Relaxed structures: PtSeTe on BiTeI

In the stack, the two sheets are strained by up to about 3% to share a cell.

The stack (Bi3I3Pt4Se4Te7), relaxed in r2SCAN+rVV10:
21
Lattice="7.605 0 0 3.8025 6.5861 0 0 0 24.3036" pbc="T T F"
Te 5.073 0.004 7.013
Te 1.269 2.191 7.013
Te 5.066 4.391 7.013
Bi 0.001 -0.001 8.701
Bi 3.803 2.196 8.702
Bi 7.603 4.39 8.713
I 6.343 2.21 10.772
I 10.131 4.389 10.785
I 6.342 6.573 10.78
Te 2.209 1.277 14.562
Te 6.01 1.259 14.568
Te 4.119 4.561 14.557
Te 7.913 4.56 14.552
Pt 0.311 0.17 15.997
Pt 4.109 0.168 15.996
Pt 2.212 3.467 15.994
Pt 6.015 3.461 15.995
Se 4.112 2.366 17.319
Se 7.918 2.366 17.32
Se 6.013 5.655 17.321
Se 9.816 5.661 17.32
